Relaxed crystal structures

CuPt2RhO6 (C2/m), relaxed in r2SCAN+U:
{"group": "C2/m", "cell": {"a": 5.388, "b": 9.331, "c": 5.992, "beta": 109.84}, "sites": [["Rh", "2a", 0, 0, 0], ["Pt", "4g", 0, 0.3306, 0], ["Cu", "2d", 0, 0.5, 0.5], ["O", "4i", 0.3986, 0, 0.1733], ["O", "8j", 0.8978, 0.1682, 0.1701]]}

YCuPt2O6 (Cmmm), relaxed in r2SCAN+U:
{"group": "Cmmm", "cell": {"a": 7.001, "b": 9.982, "c": 3.415}, "sites": [["Cu", "2a", 0, 0, 0], ["Y", "2b", 0.5, 0, 0], ["Pt", "4f", 0.25, 0.25, 0.5], ["O", "8p", 0.2058, 0.13, 0], ["O", "4j", 0, 0.3485, 0.5]]}

CuPt2GaO6 (C2/m), relaxed in r2SCAN+U:
{"group": "C2/m", "cell": {"a": 5.348, "b": 9.169, "c": 5.694, "beta": 99.78}, "sites": [["Ga", "2a", 0, 0, 0], ["Pt", "4g", 0, 0.3307, 0], ["Cu", "2d", 0, 0.5, 0.5], ["O", "4i", 0.3658, 0, 0.1775], ["O", "8j", 0.8646, 0.1652, 0.1702]]}
